Relaxed structures from a DFT study of CoCp(CO)2 adsorbed on Ge(100)-(2×1), with one H on each dimer atom

They can include metastable forms and reference structures, such as a clean host or a free molecule. Learned potentials proposed many of the starting structures, and made any amorphous part.

A slab (C7CoGe56H29O2), relaxed in r2SCAN+rVV10 with the first 32 atoms held:
95
Lattice="11.3135 0 0 0 11.3135 0 0 0 32" pbc="T T F"
H 3.677 0.849 5.007
H 9.331 0.846 5
H 4.808 1.98 5.007
H 10.467 1.982 5
H 0.846 3.674 5
H 6.505 3.677 5.007
H 1.982 4.811 5
H 7.637 4.808 5.007
H 3.674 6.503 5
H 9.334 6.505 5.007
H 4.811 7.639 5
H 10.465 7.637 5.007
H 0.849 9.334 5.007
H 6.503 9.331 5
H 1.98 10.465 5.007
H 7.639 10.467 5
Ge 2.828 0 5.937
Ge 8.485 0 5.937
Ge 0 2.828 5.937
Ge 5.657 2.828 5.937
Ge 2.828 5.657 5.937
Ge 8.485 5.657 5.937
Ge 0 8.485 5.937
Ge 5.657 8.485 5.937
Ge 1.414 1.414 7.352
Ge 7.071 1.414 7.352
Ge 4.243 4.243 7.352
Ge 9.899 4.243 7.352
Ge 1.414 7.071 7.352
Ge 7.071 7.071 7.352
Ge 4.243 9.899 7.352
Ge 9.899 9.899 7.352
Ge 11.291 0.024 8.757
Ge 8.508 2.807 8.757
Ge 2.806 2.851 8.759
Ge 0.022 5.635 8.759
Ge 5.634 5.679 8.758
Ge 2.85 8.462 8.757
Ge 8.463 8.507 8.758
Ge 5.678 11.292 8.758
Ge 4.242 1.415 10.085
Ge 7.071 4.242 10.081
Ge 9.9 7.071 10.085
Ge 1.414 9.9 10.08
Ge 9.902 1.418 10.252
Ge 1.417 4.245 10.257
Ge 4.238 7.067 10.254
Ge 7.07 9.899 10.253
Ge 5.655 2.833 11.445
Ge 8.482 5.657 11.444
Ge 0.004 8.486 11.443
Ge 2.828 11.312 11.444
Ge 8.487 0.004 11.706
Ge 0.003 2.832 11.716
Ge 2.828 5.657 11.724
Ge 5.652 8.481 11.708
Ge 1.5 1.332 13.004
Ge 6.993 1.497 12.993
Ge 4.327 4.16 13.011
Ge 9.816 4.329 13.005
Ge 7.145 6.986 12.999
Ge 1.331 7.158 13.008
Ge 9.981 9.823 12.992
Ge 4.157 9.975 12.999
Ge 5.137 0.518 14.248
Ge 9.002 7.967 14.246
Ge 3.378 2.282 14.255
Ge 7.952 3.359 14.259
Ge 6.188 5.126 14.27
Ge 10.767 6.21 14.251
Ge 2.296 9.017 14.269
Ge 0.529 10.782 14.259
H 5.512 0.145 15.693
H 3.025 2.635 15.709
H 8.331 2.97 15.7
H 5.825 5.501 15.715
H 11.125 5.865 15.704
H 8.631 8.341 15.692
H 2.671 8.653 15.715
H 0.141 11.163 15.7
H 0.124 2.965 15.839
O 2.735 5.567 15.871
C 2.181 5.024 16.725
C 0.139 3 16.92
H 1.661 1.439 17.443
H 9.919 4.571 17.381
C 10.642 3.854 17.735
C 0.956 2.187 17.767
Co 1.375 4.226 18.007
C 0.703 2.588 19.094
C 11.007 3.619 19.074
C 2.276 5.086 19.188
H 10.618 4.13 19.94
H 1.188 2.205 19.978
O 2.881 5.661 19.978

A slab (C7CoGe56H29O2), relaxed in r2SCAN+rVV10 with the first 32 atoms held:
95
Lattice="11.3135 0 0 0 11.3135 0 0 0 32" pbc="T T F"
H 3.677 0.849 5.007
H 9.331 0.846 5
H 4.808 1.98 5.007
H 10.467 1.982 5
H 0.846 3.674 5
H 6.505 3.677 5.007
H 1.982 4.811 5
H 7.637 4.808 5.007
H 3.674 6.503 5
H 9.334 6.505 5.007
H 4.811 7.639 5
H 10.465 7.637 5.007
H 0.849 9.334 5.007
H 6.503 9.331 5
H 1.98 10.465 5.007
H 7.639 10.467 5
Ge 2.828 0 5.937
Ge 8.485 0 5.937
Ge 0 2.828 5.937
Ge 5.657 2.828 5.937
Ge 2.828 5.657 5.937
Ge 8.485 5.657 5.937
Ge 0 8.485 5.937
Ge 5.657 8.485 5.937
Ge 1.414 1.414 7.352
Ge 7.071 1.414 7.352
Ge 4.243 4.243 7.352
Ge 9.899 4.243 7.352
Ge 1.414 7.071 7.352
Ge 7.071 7.071 7.352
Ge 4.243 9.899 7.352
Ge 9.899 9.899 7.352
Ge 11.291 0.021 8.758
Ge 8.506 2.807 8.758
Ge 2.807 2.852 8.756
Ge 0.023 5.635 8.757
Ge 5.635 5.679 8.759
Ge 2.851 8.463 8.759
Ge 8.462 8.507 8.758
Ge 5.679 11.29 8.757
Ge 4.242 1.414 10.08
Ge 7.071 4.243 10.085
Ge 9.899 7.07 10.081
Ge 1.415 9.899 10.085
Ge 9.898 1.413 10.253
Ge 1.417 4.245 10.252
Ge 4.245 7.073 10.257
Ge 7.066 9.894 10.254
Ge 2.832 -0.001 11.443
Ge 5.656 2.825 11.444
Ge 8.484 5.66 11.444
Ge 11.311 8.484 11.444
Ge 0.002 2.831 11.705
Ge 2.831 5.659 11.716
Ge 5.656 8.484 11.724
Ge 8.48 11.308 11.708
Ge 1.496 1.336 12.991
Ge 6.985 1.488 12.998
Ge 4.329 4.159 13.005
Ge 9.821 4.324 12.992
Ge 7.156 6.987 13.01
Ge 1.331 7.156 13.005
Ge 9.973 9.813 12.999
Ge 4.159 9.985 13.009
Ge 7.966 3.345 14.246
Ge 0.517 10.794 14.246
Ge 5.124 0.531 14.269
Ge 3.357 2.294 14.258
Ge 6.208 5.109 14.254
Ge 10.779 6.185 14.258
Ge 9.016 7.953 14.27
Ge 2.281 9.037 14.252
H 5.5 0.167 15.714
H 2.965 2.671 15.698
H 8.342 2.973 15.692
H 5.859 5.462 15.708
H 11.157 5.794 15.699
H 8.652 8.328 15.715
H 2.637 8.69 15.706
H 0.146 11.17 15.692
H 2.964 5.774 15.797
O 5.553 8.387 15.9
C 4.998 7.824 16.74
C 2.969 5.788 16.878
H 4.492 4.221 17.383
H 1.425 7.343 17.357
C 3.78 4.96 17.715
C 2.148 6.621 17.703
Co 4.189 6.995 18.001
C 3.514 5.332 19.048
C 2.5 6.359 19.04
C 5.082 7.829 19.206
H 3.992 4.932 19.928
H 2.1 6.851 19.913
O 5.682 8.388 20.012

A slab (C7CoGe56H29O2), relaxed in r2SCAN+rVV10 with the first 32 atoms held:
95
Lattice="11.3135 0 0 0 11.3135 0 0 0 32" pbc="T T F"
H 3.677 0.849 5.007
H 9.331 0.846 5
H 4.808 1.98 5.007
H 10.467 1.982 5
H 0.846 3.674 5
H 6.505 3.677 5.007
H 1.982 4.811 5
H 7.637 4.808 5.007
H 3.674 6.503 5
H 9.334 6.505 5.007
H 4.811 7.639 5
H 10.465 7.637 5.007
H 0.849 9.334 5.007
H 6.503 9.331 5
H 1.98 10.465 5.007
H 7.639 10.467 5
Ge 2.828 0 5.937
Ge 8.485 0 5.937
Ge 0 2.828 5.937
Ge 5.657 2.828 5.937
Ge 2.828 5.657 5.937
Ge 8.485 5.657 5.937
Ge 0 8.485 5.937
Ge 5.657 8.485 5.937
Ge 1.414 1.414 7.352
Ge 7.071 1.414 7.352
Ge 4.243 4.243 7.352
Ge 9.899 4.243 7.352
Ge 1.414 7.071 7.352
Ge 7.071 7.071 7.352
Ge 4.243 9.899 7.352
Ge 9.899 9.899 7.352
Ge 11.292 0.021 8.758
Ge 8.507 2.806 8.758
Ge 2.807 2.851 8.756
Ge 0.024 5.635 8.757
Ge 5.635 5.679 8.759
Ge 2.851 8.462 8.759
Ge 8.463 8.507 8.758
Ge 5.679 11.29 8.758
Ge 4.242 1.414 10.081
Ge 7.071 4.243 10.085
Ge 9.9 7.07 10.081
Ge 1.415 9.899 10.085
Ge 9.899 1.412 10.253
Ge 1.418 4.245 10.252
Ge 4.245 7.073 10.257
Ge 7.067 9.895 10.254
Ge 5.657 2.825 11.444
Ge 8.485 5.66 11.443
Ge 11.312 8.484 11.444
Ge 2.833 11.312 11.444
Ge 0.004 2.83 11.705
Ge 2.832 5.659 11.717
Ge 5.657 8.484 11.724
Ge 8.481 11.308 11.708
Ge 1.497 1.336 12.992
Ge 6.986 1.487 12.998
Ge 4.33 4.158 13.005
Ge 9.822 4.324 12.99
Ge 7.158 6.987 13.009
Ge 1.332 7.156 13.006
Ge 9.975 9.813 12.999
Ge 4.16 9.984 13.01
Ge 7.968 3.345 14.246
Ge 0.519 10.793 14.247
Ge 5.126 0.53 14.27
Ge 3.359 2.294 14.259
Ge 6.211 5.109 14.252
Ge 10.78 6.184 14.257
Ge 9.017 7.952 14.269
Ge 2.283 9.036 14.255
H 5.502 0.167 15.715
H 2.969 2.672 15.7
H 8.342 2.974 15.691
H 5.864 5.465 15.705
H 11.156 5.791 15.698
H 8.654 8.327 15.715
H 2.639 8.686 15.708
H 0.146 11.169 15.693
H 3.003 5.75 15.791
O 5.568 8.386 15.905
C 5.003 7.83 16.743
C 2.998 5.77 16.872
H 1.406 7.28 17.331
H 4.562 4.251 17.398
C 3.827 4.969 17.722
C 2.147 6.582 17.686
Co 4.171 7.018 18
C 3.538 5.336 19.05
C 2.498 6.336 19.027
C 4.98 7.931 19.208
H 4.019 4.953 19.936
H 2.078 6.822 19.894
O 5.52 8.544 20.017

A slab (C7CoGe56H29O2), relaxed in r2SCAN+rVV10 with the first 32 atoms held:
95
Lattice="11.3135 0 0 0 11.3135 0 0 0 32" pbc="T T F"
H 3.677 0.849 5.007
H 9.331 0.846 5
H 4.808 1.98 5.007
H 10.467 1.982 5
H 0.846 3.674 5
H 6.505 3.677 5.007
H 1.982 4.811 5
H 7.637 4.808 5.007
H 3.674 6.503 5
H 9.334 6.505 5.007
H 4.811 7.639 5
H 10.465 7.637 5.007
H 0.849 9.334 5.007
H 6.503 9.331 5
H 1.98 10.465 5.007
H 7.639 10.467 5
Ge 2.828 0 5.937
Ge 8.485 0 5.937
Ge 0 2.828 5.937
Ge 5.657 2.828 5.937
Ge 2.828 5.657 5.937
Ge 8.485 5.657 5.937
Ge 0 8.485 5.937
Ge 5.657 8.485 5.937
Ge 1.414 1.414 7.352
Ge 7.071 1.414 7.352
Ge 4.243 4.243 7.352
Ge 9.899 4.243 7.352
Ge 1.414 7.071 7.352
Ge 7.071 7.071 7.352
Ge 4.243 9.899 7.352
Ge 9.899 9.899 7.352
Ge 11.291 0.021 8.757
Ge 2.807 2.849 8.758
Ge 8.508 2.805 8.757
Ge 0.022 5.634 8.758
Ge 5.636 5.679 8.757
Ge 2.853 8.463 8.756
Ge 8.463 8.507 8.759
Ge 5.68 11.29 8.759
Ge 4.244 1.413 10.084
Ge 7.071 4.242 10.081
Ge 9.9 7.071 10.085
Ge 1.416 9.898 10.08
Ge 9.896 1.409 10.254
Ge 1.414 4.241 10.253
Ge 4.247 7.073 10.252
Ge 7.074 9.901 10.257
Ge 2.827 -0.001 11.444
Ge 5.662 2.825 11.444
Ge 8.485 5.654 11.444
Ge 0.002 8.488 11.443
Ge 11.31 2.823 11.708
Ge 2.832 5.658 11.705
Ge 5.661 8.487 11.716
Ge 8.486 11.312 11.724
Ge 1.49 1.327 12.999
Ge 6.989 1.498 13.011
Ge 4.326 4.163 12.991
Ge 9.815 4.316 12.998
Ge 7.158 6.987 13.006
Ge 1.339 7.152 12.992
Ge 9.987 9.815 13.008
Ge 4.16 9.984 13.004
Ge 3.347 2.308 14.248
Ge 10.796 6.173 14.245
Ge 5.111 0.549 14.255
Ge 7.954 3.359 14.269
Ge 6.186 5.122 14.257
Ge 9.04 7.938 14.251
Ge 2.297 9.014 14.259
Ge 0.532 10.78 14.27
H 5.464 0.195 15.708
H 2.975 2.684 15.693
H 8.33 2.997 15.715
H 5.794 5.497 15.698
H 11.17 5.801 15.691
H 8.697 8.297 15.705
H 2.679 8.626 15.701
H 0.168 11.156 15.715
H 5.808 8.608 15.817
O 8.388 11.232 15.891
C 7.867 10.645 16.736
C 5.848 8.6 16.897
H 7.367 7.009 17.326
H 4.336 10.162 17.454
C 6.675 7.749 17.693
C 5.061 9.427 17.764
Co 7.115 9.773 18.004
C 6.455 8.101 19.04
C 5.451 9.136 19.084
C 8.083 10.547 19.192
H 6.957 7.68 19.897
H 5.083 9.614 19.978
O 8.733 11.063 19.987

A slab (C7CoGe56H29O2), relaxed in r2SCAN+rVV10 with the first 32 atoms held:
95
Lattice="11.3135 0 0 0 11.3135 0 0 0 32" pbc="T T F"
H 3.677 0.849 5.007
H 9.331 0.846 5
H 4.808 1.98 5.007
H 10.467 1.982 5
H 0.846 3.674 5
H 6.505 3.677 5.007
H 1.982 4.811 5
H 7.637 4.808 5.007
H 3.674 6.503 5
H 9.334 6.505 5.007
H 4.811 7.639 5
H 10.465 7.637 5.007
H 0.849 9.334 5.007
H 6.503 9.331 5
H 1.98 10.465 5.007
H 7.639 10.467 5
Ge 2.828 0 5.937
Ge 8.485 0 5.937
Ge 0 2.828 5.937
Ge 5.657 2.828 5.937
Ge 2.828 5.657 5.937
Ge 8.485 5.657 5.937
Ge 0 8.485 5.937
Ge 5.657 8.485 5.937
Ge 1.414 1.414 7.352
Ge 7.071 1.414 7.352
Ge 4.243 4.243 7.352
Ge 9.899 4.243 7.352
Ge 1.414 7.071 7.352
Ge 7.071 7.071 7.352
Ge 4.243 9.899 7.352
Ge 9.899 9.899 7.352
Ge 5.633 5.681 8.748
Ge 11.288 0.025 8.762
Ge 2.815 2.823 8.76
Ge 8.513 2.801 8.752
Ge 0.01 5.665 8.763
Ge 2.851 8.462 8.76
Ge 8.493 8.498 8.76
Ge 5.648 11.304 8.762
Ge 7.071 4.241 10.059
Ge 1.414 9.9 10.089
Ge 4.193 1.371 10.159
Ge 1.408 4.238 10.19
Ge 4.245 7.066 10.246
Ge 9.943 7.12 10.16
Ge 7.078 9.906 10.185
Ge 9.898 1.416 10.257
Ge 5.657 2.826 11.425
Ge 8.487 5.654 11.424
Ge 5.705 8.494 11.644
Ge 0.066 8.559 11.573
Ge 2.756 11.247 11.572
Ge 0.022 2.855 11.672
Ge 2.817 5.611 11.653
Ge 8.458 11.292 11.669
Ge 6.996 1.501 12.969
Ge 4.324 4.16 12.966
Ge 9.812 4.317 12.97
Ge 7.147 6.984 12.961
Ge 1.409 7.081 13.022
Ge 4.242 9.903 13.012
Ge 1.406 1.364 13.069
Ge 9.945 9.906 13.066
Ge 5.145 0.529 14.228
Ge 3.36 2.303 14.229
Ge 7.941 3.372 14.237
Ge 6.174 5.136 14.231
Ge 10.778 6.171 14.23
Ge 8.998 7.952 14.222
H 9.85 1.455 14.364
Ge 2.967 8.357 14.42
H 1.37 10.06 14.38
Ge 10.947 0.361 14.492
H 3.846 7.47 15.322
C 1.723 9.635 15.324
H 5.525 0.194 15.685
H 3.061 2.689 15.693
H 8.302 3.01 15.69
H 5.791 5.523 15.671
H 11.107 5.796 15.689
H 8.615 8.258 15.685
H 11.123 8.476 15.836
H 2.905 0.165 16.011
C 0.573 9.164 16.171
C 2.178 10.72 16.262
Co 0.201 11.121 16.743
C 0.358 1.497 17.159
C 9.83 11.008 17.216
O 0.48 2.617 17.367
O 8.713 10.915 17.449
C 0.863 9.375 17.552
C 1.876 10.36 17.612
H 0.361 8.916 18.391
H 2.299 10.794 18.505
